Relaxed structures from a DFT study of a Si vacancy near the interface of pseudomorphic Si0.5Ge0.5 on Si(001)

They can include metastable forms and reference structures, such as a clean host or a free molecule. Learned potentials proposed many of the starting structures, and made any amorphous part.

A periodic cell (Ge120Si359, charge +2), relaxed in HSE06:
479
Lattice="12.174 12.174 0 -12.174 12.174 0 0 0 33.1968" pbc="T T T"
Si -0.583 1.819 0.676
Ge -1.831 5.473 0.668
Ge 1.832 6.67 0.718
Si -6.711 7.969 0.687
Si 5.463 7.969 0.69
Ge -3.06 9.164 0.702
Ge 9.115 9.164 0.704
Ge 0.625 10.311 0.701
Si -7.907 11.575 0.726
Si 4.266 11.574 0.729
Ge -4.267 12.772 0.691
Ge 7.907 12.772 0.693
Si -0.585 13.993 0.675
Si -9.131 15.196 0.733
Si 3.042 15.196 0.733
Si -5.502 16.441 0.671
Si 6.67 16.442 0.671
Ge -1.83 17.646 0.668
Ge 1.833 18.844 0.716
Ge 0.628 22.486 0.7
Ge -1.178 3.629 2.1
Si 2.412 4.815 2.112
Ge -6.102 6.113 2.052
Ge 6.073 6.112 2.052
Ge -2.389 7.319 2.131
Si 1.227 8.497 2.125
Si -7.281 9.766 2.095
Si 4.892 9.766 2.097
Si -3.698 10.964 2.126
Si 8.477 10.964 2.128
Ge -12.149 12.196 2.112
Ge 0.023 12.196 2.112
Si -8.522 13.382 2.112
Si 3.65 13.383 2.112
Ge -4.927 14.628 2.109
Ge 7.245 14.63 2.109
Ge -1.178 15.803 2.1
Si 2.412 16.99 2.112
Ge -2.388 19.493 2.131
Si 1.228 20.671 2.124
Si 0.626 4.258 3.521
Ge 4.228 5.475 3.5
Ge -4.278 6.733 3.527
Si -0.538 7.879 3.52
Ge -9.117 9.152 3.508
Ge 3.056 9.152 3.509
Si -5.495 10.366 3.511
Si 6.679 10.366 3.511
Ge -1.859 11.558 3.509
Ge 10.316 11.559 3.509
Si -10.31 12.79 3.515
Si 1.862 12.79 3.515
Si -6.733 13.964 3.518
Si 5.441 13.966 3.518
Ge -3.05 15.217 3.522
Ge 9.124 15.219 3.522
Si 0.626 16.432 3.521
Ge 4.228 17.65 3.499
Ge -4.277 18.905 3.527
Si -0.536 20.054 3.519
Ge 1.222 2.429 4.943
Si 0.023 6.065 4.887
Si 3.645 7.306 4.899
Si -4.891 8.567 4.896
Si 7.283 8.566 4.894
Ge -1.182 9.701 4.906
Si -9.707 11.008 4.904
Si 2.465 11.007 4.904
Si -6.096 12.173 4.899
Si 6.078 12.173 4.898
Ge 1.222 14.603 4.944
Ge -7.314 15.792 4.944
Ge 4.859 15.794 4.943
Si 0.024 18.239 4.887
Si 3.646 19.481 4.899
Ge -1.181 21.876 4.906
Ge -3.681 4.876 4.966
Ge -2.453 13.387 4.993
Ge 9.721 13.388 4.993
Ge -3.68 17.048 4.965
Ge -1.78 5.479 6.348
Ge 1.842 6.66 6.312
Ge -6.702 7.905 6.29
Ge 5.472 7.903 6.289
Ge -3.054 9.091 6.323
Ge 0.643 10.422 6.335
Si -7.909 11.6 6.277
Si 4.264 11.6 6.275
Si -4.33 12.792 6.329
Si 7.844 12.793 6.327
Ge -1.78 17.652 6.346
Ge 1.843 18.835 6.312
Ge -3.054 21.264 6.321
Ge 0.645 22.598 6.334
Si -0.599 1.817 6.376
Si 3.034 3.056 6.367
Si -0.6 13.99 6.376
Si 3.035 15.232 6.366
Si -5.49 16.391 6.356
Si 6.682 16.394 6.356
Si -1.182 3.627 7.725
Si 2.462 4.85 7.748
Ge 1.199 8.523 7.736
Ge -7.324 9.78 7.699
Ge 4.85 9.78 7.696
Ge -3.625 10.99 7.722
Ge 8.549 10.99 7.719
Ge -8.519 13.39 7.746
Ge 3.656 13.391 7.743
Si -4.914 14.587 7.719
Si 7.258 14.589 7.715
Si -1.182 15.8 7.725
Si 2.464 17.025 7.748
Ge 1.201 20.7 7.734
Si 0.007 0.043 7.786
Si -2.456 7.279 7.758
Si 0.006 12.216 7.786
Ge -6.094 18.224 7.752
Ge 6.079 18.227 7.755
Si -2.456 19.452 7.756
Si -4.254 6.695 9.125
Ge 6.699 10.37 9.147
Si -1.792 11.548 9.142
Si 10.381 11.549 9.139
Si -6.692 14.04 9.148
Si 5.482 14.043 9.145
Ge -3.043 15.186 9.079
Ge 9.127 15.189 9.074
Si -4.253 18.866 9.121
Ge 0.629 4.238 9.16
Si 4.244 5.441 9.151
Ge -0.65 7.901 9.186
Ge -9.142 9.155 9.18
Ge 3.033 9.153 9.177
Ge -5.475 10.371 9.151
Si -10.356 12.798 9.165
Si 1.818 12.797 9.16
Ge 0.63 16.412 9.158
Si 4.242 17.619 9.155
Ge -0.649 20.077 9.18
Ge -3.658 4.869 10.515
Si -9.774 11.002 10.537
Si 2.401 11.002 10.531
Ge 9.737 13.357 10.547
Si -7.344 15.814 10.536
Si 4.833 15.816 10.537
Ge -3.659 17.043 10.515
Si -1.261 21.928 10.549
Si 1.267 2.419 10.578
Si 0.036 6.073 10.568
Ge 3.659 7.263 10.578
Ge -4.861 8.499 10.565
Ge 7.313 8.497 10.559
Si -1.261 9.754 10.554
Ge -6.064 12.239 10.577
Ge 6.11 12.24 10.572
Ge -2.433 13.353 10.556
Si 1.268 14.59 10.573
Si 0.037 18.252 10.561
Ge 3.657 19.441 10.585
Ge 0.587 10.368 11.936
Ge 4.214 11.609 11.946
Ge -1.801 17.663 11.942
Ge 0.58 22.538 11.937
Ge -0.573 1.804 11.973
Si 3.053 3.052 11.966
Ge -1.805 5.487 11.952
Si 1.825 6.634 11.97
Si -6.683 7.885 11.971
Si 5.492 7.88 11.964
Si -3.05 9.187 11.96
Si 9.124 9.184 11.954
Ge -7.961 11.606 11.952
Si -4.236 12.793 12.013
Si 7.937 12.796 12.008
Ge -0.562 13.976 11.978
Si 3.052 15.226 11.959
Ge -5.508 16.39 11.952
Ge 6.667 16.398 11.954
Si 1.816 18.811 11.973
Ge 1.215 8.484 13.336
Ge -7.288 9.73 13.34
Ge 4.886 9.728 13.327
Si 8.56 10.981 13.349
Ge 1.212 20.664 13.347
Ge -1.216 3.645 13.42
Si 2.435 4.851 13.371
Ge 6.054 6.073 13.408
Ge -2.482 7.343 13.363
Si -3.612 10.981 13.36
Si -0.008 12.145 13.399
Si -8.528 13.434 13.355
Si 3.648 13.436 13.351
Si -4.842 14.596 13.378
Si 7.336 14.598 13.375
Ge -1.215 15.827 13.41
Si 2.436 17.023 13.364
Ge 6.06 18.252 13.413
Ge -2.482 19.515 13.359
Si -0.018 24.326 13.389
Ge -10.35 12.787 14.747
Si 0.638 4.273 14.767
Si 4.219 5.453 14.805
Si -4.264 6.666 14.793
Ge -0.63 7.951 14.806
Ge 3.071 9.075 14.79
Ge -5.439 10.38 14.773
Ge 6.733 10.378 14.759
Si -1.816 11.559 14.763
Si 10.347 11.552 14.761
Ge 1.843 12.793 14.759
Ge -6.694 14.003 14.777
Ge 5.481 14.016 14.771
Si -3.075 15.236 14.778
Si 9.089 15.233 14.794
Si 0.639 16.448 14.758
Si 4.214 17.628 14.794
Si -4.265 18.827 14.781
Ge -0.646 20.12 14.817
Ge 3.062 21.247 14.796
Ge 1.219 2.463 16.194
Si -3.655 4.869 16.17
Ge 0.012 6.072 16.194
Si 3.649 7.259 16.204
Ge -4.854 8.495 16.196
Ge 7.315 8.491 16.173
Si -1.228 9.788 16.191
Ge -9.733 10.948 16.203
Ge 2.451 10.929 16.216
Si -6.094 12.178 16.199
Si 6.086 12.18 16.18
Ge -2.454 13.393 16.162
Ge 9.729 13.376 16.175
Ge 1.218 14.643 16.198
Si -7.314 15.84 16.179
Si 4.867 15.849 16.178
Si -3.66 17.035 16.165
Ge 0.015 18.241 16.196
Si 3.659 19.422 16.2
Si -1.239 21.973 16.204
Si -5.484 16.435 17.531
Si 6.692 16.453 17.534
Si -0.624 1.833 17.588
Si -1.849 5.462 17.565
Si 1.852 6.695 17.592
Si -6.716 7.892 17.57
Si 5.483 7.893 17.58
Si -3.014 9.146 17.577
Si 0.584 10.359 17.584
Si -7.889 11.566 17.582
Si 4.324 11.587 17.602
Si -4.288 12.775 17.568
Si 7.855 12.766 17.594
Si -0.624 14.008 17.578
Si -9.099 15.225 17.578
Si 3.078 15.239 17.57
Si -1.851 17.622 17.554
Si 1.852 18.869 17.586
Si -3.049 21.295 17.591
Si 0.577 22.523 17.581
Si -1.229 3.656 18.936
Si 2.443 4.864 18.94
Si -6.077 6.083 18.927
Si -2.415 7.307 18.917
Si 1.224 8.529 18.917
Si -7.303 9.728 18.926
Si 4.842 9.716 18.91
Si -3.66 10.96 18.93
Si 8.529 10.954 18.929
Si -0.013 12.187 18.934
Si 12.155 12.176 18.924
Si -8.522 13.389 18.929
Si 3.649 13.403 18.929
Si -4.886 14.615 18.911
Si 7.306 14.631 18.911
Si -1.234 15.825 18.935
Si 2.448 17.043 18.941
Si -6.094 18.24 18.922
Si -2.413 19.465 18.915
Si 1.218 20.696 18.926
Si -4.27 18.906 20.245
Si -3.052 3.051 20.289
Si 0.607 4.261 20.287
Si 4.264 5.471 20.297
Si -4.249 6.705 20.28
Si -0.596 7.913 20.295
Si -9.13 9.129 20.286
Si 3.054 9.143 20.314
Si -5.48 10.339 20.288
Si -1.84 11.582 20.29
Si 10.322 11.562 20.317
Si -10.357 12.778 20.289
Si 1.819 12.793 20.283
Si -6.699 14.002 20.29
Si 5.491 13.987 20.259
Si -3.068 15.236 20.281
Si 0.606 16.435 20.28
Si 4.278 17.638 20.291
Si -0.6 20.075 20.286
Si 1.217 2.435 21.644
Si -3.649 4.88 21.644
Si 0.003 6.085 21.649
Si 3.643 7.297 21.646
Si -4.866 8.52 21.647
Si 7.299 8.543 21.623
Si -1.225 9.747 21.64
Si -9.736 10.954 21.645
Si 2.416 10.969 21.645
Si -6.088 12.172 21.641
Si -2.452 13.41 21.649
Si 9.743 13.408 21.65
Si 1.209 14.613 21.643
Si -3.665 17.073 21.648
Si 0.007 18.257 21.647
Si 3.66 19.471 21.645
Si -1.204 21.906 21.641
Si 6.081 12.215 21.681
Si -7.306 15.823 21.653
Si 4.879 15.812 21.665
Si -0.602 1.83 23.011
Si 3.04 3.043 23.006
Si -1.825 5.481 23.007
Si 1.82 6.696 23.012
Si -6.693 7.912 23.003
Si 5.463 7.953 22.976
Si -3.043 9.132 23.006
Si 9.122 9.168 22.977
Si 0.595 10.351 23.007
Si 4.257 11.535 22.991
Si -7.912 11.568 23.002
Si -4.268 12.785 23.005
Si 7.938 12.758 23.001
Si -0.618 14.008 23.001
Si 3.039 15.214 22.999
Si -5.482 16.446 23.002
Si 6.705 16.436 23.004
Si -1.829 17.661 22.995
Si 1.832 18.868 23.003
Si 0.615 22.524 23.007
Si 6.098 6.105 24.347
Si -2.454 19.482 24.345
Si 0 0.001 24.365
Si -1.215 3.656 24.365
Si 2.433 4.87 24.364
Si -6.087 6.088 24.366
Si -2.434 7.307 24.365
Si 1.211 8.526 24.363
Si -7.304 9.74 24.359
Si 4.867 9.741 24.378
Si -3.654 10.959 24.363
Si 8.525 10.954 24.384
Si -0.009 12.181 24.361
Si -8.523 13.392 24.361
Si 3.664 13.399 24.353
Si -4.87 14.614 24.362
Si 7.295 14.608 24.359
Si -1.223 15.833 24.362
Si 2.437 17.044 24.363
Si 1.219 20.695 24.36
Si 0.608 4.267 25.727
Si 4.26 5.494 25.709
Si -4.259 6.693 25.723
Si -0.612 7.917 25.727
Si -9.13 9.132 25.717
Si 3.033 9.132 25.724
Si -5.48 10.347 25.72
Si 6.694 10.348 25.732
Si -1.831 11.569 25.724
Si 10.355 11.568 25.732
Si -10.347 12.787 25.721
Si 1.827 12.779 25.709
Si -6.697 14.006 25.718
Si 5.48 13.994 25.721
Si -3.045 15.22 25.721
Si 9.136 15.206 25.718
Si 0.606 16.442 25.716
Si 4.262 17.649 25.721
Si -4.263 18.879 25.72
Si -0.618 20.101 25.709
Si 1.22 2.441 27.08
Si -3.656 4.862 27.078
Si -0.002 6.092 27.085
Si 3.647 7.307 27.078
Si -4.873 8.521 27.079
Si 7.303 8.522 27.088
Si -1.222 9.744 27.085
Si -9.738 10.959 27.074
Si 2.433 10.963 27.077
Si -6.088 12.176 27.075
Si 6.086 12.174 27.086
Si -2.436 13.395 27.084
Si 9.74 13.391 27.09
Si 1.223 14.615 27.07
Si -7.298 15.836 27.07
Si 4.871 15.825 27.081
Si -3.654 17.044 27.08
Si -0.01 18.269 27.073
Si 3.648 19.478 27.074
Si -1.219 21.914 27.087
Si -0.602 1.829 28.442
Si 3.048 3.055 28.433
Si -1.829 5.473 28.439
Si 1.824 6.702 28.443
Si -6.7 7.906 28.432
Si 5.472 7.908 28.437
Si -3.051 9.133 28.442
Si 9.127 9.134 28.446
Si 0.609 10.355 28.436
Si -7.914 11.569 28.433
Si 4.256 11.567 28.439
Si -4.267 12.784 28.438
Si 7.91 12.783 28.444
Si -0.602 14.001 28.434
Si 3.044 15.22 28.436
Si -5.479 16.435 28.44
Si 6.697 16.427 28.443
Si -1.828 17.655 28.438
Si 1.82 18.879 28.433
Si 0.614 22.528 28.436
Si -1.214 3.651 29.802
Si 2.441 4.876 29.799
Si 6.079 6.083 29.798
Si -2.447 7.301 29.795
Si 1.218 8.534 29.796
Si -7.306 9.736 29.783
Si 4.867 9.736 29.788
Si -3.657 10.963 29.8
Si 8.518 10.962 29.805
Si -12.161 12.178 29.799
Si 0.012 12.18 29.798
Si -8.521 13.397 29.79
Si 3.649 13.394 29.797
Si -4.875 14.604 29.802
Si 7.298 14.602 29.808
Si -1.212 15.826 29.795
Si 2.436 17.051 29.792
Si 6.078 18.255 29.794
Si -2.444 19.477 29.8
Si 1.218 20.707 29.796
Si -0.615 7.918 31.141
Si -5.491 10.349 31.148
Si -1.819 11.575 31.145
Si 10.357 11.575 31.148
Si -0.613 20.094 31.144
Si 0.621 4.255 31.155
Si 4.26 5.481 31.171
Si -4.277 6.695 31.156
Si -9.123 9.135 31.154
Si 3.048 9.135 31.157
Si 6.683 10.349 31.152
Si -10.334 12.783 31.166
Si 1.836 12.781 31.17
Si -6.709 14.004 31.163
Si 5.464 14.003 31.167
Si -3.041 15.211 31.151
Si 9.132 15.211 31.157
Si 0.62 16.429 31.153
Si 4.257 17.654 31.165
Si -4.276 18.87 31.158
Si 1.238 2.435 32.53
Si -3.69 4.855 32.501
Si 0.006 6.092 32.482
Si 3.668 7.32 32.52
Si -4.897 8.524 32.508
Si 7.277 8.524 32.511
Si -1.22 9.747 32.492
Si -9.698 10.96 32.524
Si 2.474 10.959 32.528
Si -6.12 12.165 32.51
Si 6.054 12.165 32.513
Si -2.407 13.396 32.514
Si 9.768 13.395 32.517
Si 1.237 14.61 32.529
Si -7.329 15.822 32.536
Si 4.842 15.823 32.535
Si -3.688 17.028 32.5
Si 0.007 18.266 32.482
Si 3.669 19.494 32.517
Si -1.218 21.921 32.495

A periodic cell (Ge120Si359, charge +1, net moment 1 μB), relaxed in HSE06:
479
Lattice="12.174 12.174 0 -12.174 12.174 0 0 0 33.1968" pbc="T T T"
Si -0.582 1.822 0.672
Ge -1.829 5.475 0.665
Ge 1.834 6.672 0.715
Si -6.71 7.973 0.686
Si 5.464 7.972 0.687
Ge -3.058 9.167 0.701
Ge 9.116 9.168 0.701
Ge 0.628 10.314 0.699
Si -7.906 11.579 0.724
Si 4.267 11.577 0.726
Ge -4.266 12.775 0.688
Ge 7.907 12.774 0.69
Si -0.584 13.996 0.673
Si -9.13 15.199 0.73
Si 3.042 15.199 0.73
Si -5.503 16.445 0.67
Si 6.67 16.445 0.668
Ge -1.831 17.65 0.666
Ge 1.833 18.847 0.714
Ge 0.63 22.49 0.696
Ge -6.102 6.115 2.05
Ge 0.025 0.024 2.11
Ge -1.178 3.631 2.098
Si 2.412 4.817 2.111
Ge 6.071 6.115 2.052
Ge -2.388 7.321 2.129
Si 1.227 8.498 2.124
Si -7.281 9.769 2.094
Si 4.892 9.768 2.096
Si -3.697 10.966 2.125
Si 8.476 10.966 2.126
Ge 0.024 12.198 2.111
Si -8.522 13.385 2.11
Si 3.65 13.384 2.111
Ge -4.928 14.631 2.107
Ge 7.245 14.631 2.107
Ge -1.179 15.805 2.098
Si 2.411 16.991 2.11
Ge -2.388 19.496 2.13
Si 1.228 20.674 2.122
Si 0.625 4.258 3.521
Ge 4.228 5.475 3.5
Ge -4.277 6.732 3.527
Si -0.537 7.879 3.519
Ge -9.117 9.152 3.508
Ge 3.056 9.151 3.509
Si -5.494 10.366 3.511
Si 6.679 10.366 3.511
Ge -1.858 11.558 3.509
Ge 10.316 11.558 3.508
Si -10.31 12.791 3.514
Si 1.863 12.789 3.515
Si -6.733 13.965 3.518
Si 5.441 13.965 3.517
Ge -3.049 15.218 3.522
Ge 9.124 15.218 3.521
Si 0.626 16.433 3.52
Ge 4.228 17.65 3.498
Ge -4.277 18.906 3.527
Si -0.536 20.055 3.518
Ge 1.221 2.427 4.944
Si 0.022 6.064 4.888
Si 3.643 7.305 4.901
Si -4.892 8.566 4.896
Si 7.282 8.566 4.895
Ge -1.183 9.7 4.907
Si -9.708 11.007 4.904
Si 2.464 11.005 4.906
Si -6.097 12.172 4.899
Si 6.077 12.172 4.899
Ge 1.222 14.602 4.944
Ge -7.315 15.791 4.945
Ge 4.859 15.792 4.943
Si 0.024 18.239 4.887
Si 3.645 19.48 4.9
Ge -1.182 21.875 4.906
Ge -3.681 4.874 4.966
Ge -2.453 13.386 4.994
Ge 9.721 13.387 4.993
Ge -3.68 17.048 4.966
Ge -1.781 5.475 6.349
Ge 1.841 6.657 6.315
Ge -6.702 7.902 6.292
Ge 5.472 7.901 6.29
Ge -3.055 9.086 6.325
Ge 0.642 10.418 6.338
Si -7.91 11.597 6.278
Si 4.264 11.597 6.277
Si -4.33 12.789 6.329
Si 7.844 12.789 6.328
Ge -1.779 17.649 6.348
Ge 1.844 18.832 6.314
Ge -3.054 21.262 6.322
Ge 0.644 22.595 6.336
Si -0.601 1.813 6.378
Si 3.033 3.054 6.369
Si -0.6 13.987 6.378
Si 3.035 15.229 6.368
Si -5.49 16.389 6.357
Si 6.682 16.39 6.357
Si -1.185 3.622 7.728
Ge 1.196 8.517 7.742
Ge -7.327 9.777 7.702
Ge 4.848 9.776 7.7
Ge -3.627 10.986 7.723
Ge 8.548 10.986 7.722
Ge -8.522 13.386 7.748
Ge 3.656 13.387 7.746
Si -4.915 14.584 7.719
Si 7.259 14.585 7.718
Si -1.181 15.796 7.727
Ge 1.2 20.696 7.738
Si 0.005 0.039 7.789
Si 2.459 4.846 7.752
Si -2.458 7.274 7.762
Si 0.006 12.212 7.788
Si 2.465 17.021 7.751
Ge -6.095 18.221 7.754
Ge 6.079 18.222 7.758
Si -2.456 19.45 7.758
Si -4.254 6.686 9.13
Si -1.793 11.542 9.143
Si 10.379 11.543 9.143
Si -6.693 14.034 9.149
Si 5.484 14.036 9.149
Ge -3.044 15.181 9.079
Ge 9.126 15.182 9.08
Si -4.254 18.861 9.123
Ge 0.626 4.23 9.165
Si 4.242 5.436 9.153
Ge -0.653 7.89 9.193
Ge -9.144 9.15 9.185
Ge 3.032 9.147 9.181
Ge -5.476 10.364 9.153
Ge 6.698 10.365 9.151
Si -10.359 12.79 9.168
Si 1.819 12.791 9.163
Ge 0.632 16.406 9.162
Si 4.244 17.611 9.16
Ge -0.65 20.072 9.184
Ge -3.66 4.86 10.523
Si -9.78 10.995 10.544
Si 2.401 10.996 10.537
Si -7.346 15.807 10.538
Si 4.836 15.807 10.542
Ge -3.66 17.037 10.516
Si 1.26 2.409 10.583
Si 0.026 6.059 10.579
Ge 3.655 7.255 10.583
Ge -4.863 8.492 10.568
Ge 7.312 8.491 10.565
Si -1.264 9.746 10.557
Ge -6.068 12.232 10.579
Ge 6.11 12.233 10.578
Ge -2.434 13.347 10.557
Ge 9.735 13.349 10.555
Si 1.272 14.583 10.579
Si 0.038 18.246 10.565
Ge 3.657 19.434 10.588
Si -1.263 21.923 10.556
Ge 0.585 10.36 11.938
Ge -1.801 17.657 11.945
Ge 0.575 22.533 11.948
Ge -0.577 1.793 11.984
Ge -1.811 5.464 11.971
Si 1.82 6.623 11.974
Si -6.684 7.876 11.975
Si 5.489 7.871 11.969
Si -3.051 9.177 11.964
Si 9.121 9.178 11.961
Ge -7.963 11.598 11.955
Ge 4.215 11.6 11.952
Si -4.238 12.784 12.013
Si 7.935 12.786 12.017
Ge -0.562 13.97 11.978
Si -9.125 15.214 11.965
Si 3.059 15.215 11.966
Ge -5.509 16.382 11.952
Ge 6.669 16.384 11.966
Si 1.818 18.805 11.977
Ge 1.211 8.475 13.338
Ge -7.291 9.721 13.344
Ge 4.889 9.72 13.335
Ge -1.235 3.617 13.448
Si 2.425 4.835 13.371
Ge 6.054 6.063 13.411
Ge -2.485 7.331 13.37
Si -3.615 10.973 13.361
Si 8.558 10.972 13.362
Si -0.011 12.138 13.399
Si 12.144 12.142 13.406
Si -8.533 13.425 13.358
Si 3.657 13.425 13.364
Si -4.844 14.586 13.378
Si 7.337 14.584 13.392
Ge -1.214 15.821 13.411
Si 2.441 17.014 13.365
Ge 6.059 18.243 13.419
Ge -2.482 19.507 13.364
Ge 1.208 20.653 13.353
Si 0.631 4.258 14.774
Si 4.212 5.433 14.797
Si -4.265 6.649 14.801
Ge -0.633 7.94 14.811
Ge 3.069 9.065 14.79
Ge -5.441 10.369 14.776
Ge 6.733 10.365 14.774
Si 10.338 11.542 14.784
Si -1.819 11.551 14.764
Ge -10.353 12.779 14.752
Ge 1.84 12.789 14.758
Ge -6.696 13.994 14.777
Ge 5.491 13.998 14.795
Si -3.076 15.226 14.776
Si 9.079 15.184 14.839
Si 0.645 16.438 14.756
Si 4.216 17.617 14.802
Si -4.265 18.818 14.784
Ge -0.647 20.114 14.824
Ge 3.06 21.241 14.801
Ge 1.203 2.448 16.205
Si -3.661 4.848 16.181
Ge 0.006 6.06 16.198
Si 3.638 7.237 16.19
Ge -4.856 8.484 16.198
Ge 7.332 8.48 16.183
Si -1.234 9.78 16.192
Ge -9.739 10.941 16.21
Ge 2.437 10.92 16.213
Si -6.096 12.169 16.201
Si 6.101 12.161 16.212
Ge -2.454 13.385 16.163
Ge 1.221 14.637 16.201
Si -7.318 15.829 16.181
Si 4.869 15.839 16.188
Si -3.658 17.023 16.164
Ge 0.023 18.229 16.19
Si 3.66 19.414 16.203
Si -1.251 21.955 16.219
Ge 9.675 13.314 16.252
Si -5.485 16.429 17.529
Si -1.838 17.598 17.543
Si -0.64 1.813 17.6
Si -1.854 5.449 17.571
Si 1.848 6.685 17.592
Si -6.714 7.879 17.575
Si 5.48 7.86 17.554
Si -3.018 9.139 17.579
Si 0.575 10.353 17.586
Si -7.891 11.56 17.584
Si 4.306 11.606 17.596
Si -4.29 12.77 17.569
Si -0.622 13.997 17.578
Si -9.107 15.216 17.579
Si 3.077 15.235 17.578
Si 6.696 16.42 17.552
Si 1.851 18.866 17.588
Si -3.04 21.285 17.62
Si 0.569 22.518 17.585
Si 7.831 12.638 17.724
Si 4.726 9.672 18.812
Si -1.237 3.644 18.945
Si 2.444 4.858 18.942
Si -2.42 7.299 18.919
Si 1.212 8.522 18.913
Si -7.302 9.722 18.927
Si -3.66 10.956 18.93
Si -0.013 12.182 18.937
Si 12.124 12.157 18.942
Si -8.531 13.382 18.933
Si -4.886 14.611 18.91
Si 7.291 14.588 18.936
Si -1.228 15.812 18.934
Si 2.449 17.044 18.945
Si -6.078 18.234 18.924
Si 6.097 18.241 18.932
Si -2.395 19.432 18.896
Si 1.218 20.694 18.928
Si 3.654 13.413 18.951
Si 8.373 10.735 19.155
Si -4.244 18.908 20.241
Si 0.604 4.259 20.287
Si 4.269 5.475 20.289
Si -4.251 6.698 20.284
Si -0.602 7.909 20.297
Si -9.133 9.139 20.286
Si 3.031 9.146 20.322
Si -5.48 10.338 20.289
Si 10.288 11.531 20.322
Si -1.841 11.579 20.291
Si -10.374 12.776 20.289
Si 1.816 12.796 20.286
Si -6.704 14.003 20.287
Si 5.473 14.02 20.308
Si -3.066 15.232 20.279
Si 9.114 15.209 20.298
Si 0.606 16.435 20.282
Si 4.269 17.659 20.301
Si -0.599 20.073 20.285
Si 7.378 8.731 21.377
Si 1.211 2.435 21.645
Si -3.649 4.874 21.647
Si 0.013 6.088 21.65
Si 3.675 7.312 21.637
Si -4.866 8.52 21.648
Si -1.223 9.747 21.641
Si -9.733 10.965 21.646
Si -6.085 12.176 21.639
Si -2.449 13.41 21.646
Si 1.212 14.619 21.648
Si -7.303 15.828 21.649
Si -3.658 17.076 21.633
Si 0.01 18.258 21.647
Si 3.654 19.49 21.647
Si 2.427 10.986 21.656
Si 6.071 12.205 21.653
Si 9.725 13.387 21.657
Si 4.867 15.844 21.668
Si -1.183 21.908 21.652
Si 5.553 8.046 22.855
Si 9.117 9.174 22.94
Si -0.613 1.829 23.005
Si 3.04 3.05 23
Si -1.82 5.484 23.005
Si 1.842 6.709 23.002
Si -6.694 7.92 23.006
Si -3.043 9.136 23.006
Si 0.599 10.359 23.004
Si -7.908 11.576 23.002
Si 4.26 11.591 23.001
Si -4.267 12.794 23.003
Si 7.9 12.787 23.004
Si -0.618 14.014 23.001
Si 3.036 15.231 23.009
Si 6.701 16.447 23.012
Si -5.476 16.464 22.991
Si -1.829 17.666 22.991
Si 1.831 18.877 23.005
Si 0.628 22.53 23.012
Si 6.116 6.175 24.274
Si 4.886 9.762 24.329
Si -2.457 19.503 24.32
Si 0.001 0.008 24.363
Si -1.214 3.659 24.363
Si 2.444 4.882 24.355
Si -6.086 6.097 24.369
Si -2.431 7.311 24.363
Si 1.22 8.534 24.356
Si -7.303 9.748 24.36
Si -3.654 10.967 24.361
Si 8.521 10.966 24.351
Si -0.007 12.188 24.361
Si -8.521 13.401 24.358
Si 3.647 13.413 24.366
Si -4.87 14.631 24.354
Si 7.303 14.62 24.367
Si -1.222 15.842 24.359
Si 2.433 17.055 24.368
Si 1.222 20.702 24.363
Si -3.039 3.052 25.724
Si 0.615 4.276 25.717
Si 4.289 5.53 25.666
Si -4.257 6.704 25.724
Si -0.605 7.924 25.72
Si -9.127 9.139 25.719
Si 3.058 9.142 25.695
Si -5.479 10.357 25.719
Si 6.698 10.359 25.71
Si -1.83 11.576 25.722
Si 10.346 11.574 25.717
Si -10.346 12.796 25.717
Si 1.82 12.799 25.718
Si -6.694 14.018 25.711
Si 5.478 14.011 25.72
Si -3.045 15.229 25.717
Si 0.602 16.452 25.719
Si 4.262 17.659 25.724
Si -4.262 18.894 25.697
Si -0.626 20.11 25.698
Si -7.289 15.865 27.044
Si 1.224 2.452 27.074
Si -3.651 4.876 27.084
Si 0.002 6.099 27.08
Si 3.656 7.319 27.059
Si -4.87 8.531 27.079
Si 7.303 8.534 27.07
Si -1.218 9.75 27.08
Si -9.737 10.969 27.072
Si 2.443 10.968 27.06
Si -6.088 12.188 27.07
Si 6.088 12.182 27.072
Si -2.436 13.403 27.081
Si 9.741 13.399 27.08
Si 1.213 14.627 27.078
Si 4.871 15.834 27.082
Si -3.657 17.06 27.064
Si -0.015 18.282 27.067
Si 3.649 19.486 27.076
Si -1.222 21.925 27.076
Si -0.6 1.837 28.434
Si 3.058 3.073 28.415
Si -1.823 5.485 28.44
Si 1.834 6.711 28.429
Si -6.698 7.915 28.432
Si 5.477 7.917 28.424
Si -3.046 9.141 28.44
Si 9.125 9.142 28.437
Si 0.619 10.36 28.424
Si -7.912 11.578 28.429
Si 4.261 11.575 28.428
Si -4.266 12.793 28.435
Si 7.91 12.79 28.435
Si -0.607 14.011 28.437
Si 3.043 15.23 28.436
Si -5.476 16.446 28.43
Si 6.698 16.437 28.442
Si -1.834 17.665 28.431
Si 1.817 18.887 28.43
Si 0.611 22.535 28.429
Si 0.014 0.013 29.793
Si -1.212 3.658 29.797
Si 2.445 4.886 29.789
Si 6.08 6.092 29.79
Si -2.443 7.31 29.796
Si 1.223 8.54 29.788
Si -7.305 9.745 29.781
Si 4.869 9.742 29.779
Si -3.655 10.97 29.797
Si 8.519 10.969 29.798
Si 0.015 12.184 29.791
Si -8.518 13.412 29.78
Si 3.65 13.399 29.791
Si -4.876 14.615 29.796
Si 7.3 14.608 29.803
Si -1.218 15.837 29.793
Si 2.434 17.06 29.791
Si 6.08 18.263 29.795
Si -2.447 19.486 29.794
Si 1.217 20.715 29.792
Si 0.625 4.261 31.148
Si -0.609 7.925 31.138
Si -9.124 9.142 31.15
Si -5.49 10.356 31.147
Si 6.684 10.355 31.146
Si -1.815 11.579 31.141
Si 10.358 11.58 31.143
Si -3.044 15.219 31.15
Si 0.617 16.436 31.149
Si -0.614 20.1 31.139
Si -3.041 3.042 31.153
Si 4.262 5.487 31.165
Si -4.274 6.701 31.155
Si 3.052 9.14 31.15
Si -10.331 12.792 31.157
Si 1.838 12.786 31.165
Si -6.707 14.012 31.158
Si 5.465 14.007 31.162
Si 4.257 17.661 31.164
Si -4.276 18.877 31.153
Si 1.24 2.441 32.525
Si -3.689 4.859 32.499
Si 0.008 6.096 32.478
Si 3.67 7.325 32.516
Si -4.896 8.529 32.507
Si 7.277 8.529 32.507
Si -1.217 9.752 32.49
Si -9.697 10.968 32.519
Si 2.475 10.963 32.523
Si -6.119 12.172 32.506
Si 6.054 12.169 32.509
Si -2.406 13.401 32.51
Si 9.768 13.4 32.513
Si 1.236 14.615 32.525
Si -7.329 15.828 32.532
Si 4.842 15.827 32.532
Si -3.691 17.034 32.498
Si 0.005 18.271 32.479
Si 3.668 19.5 32.516
Si -1.218 21.927 32.491
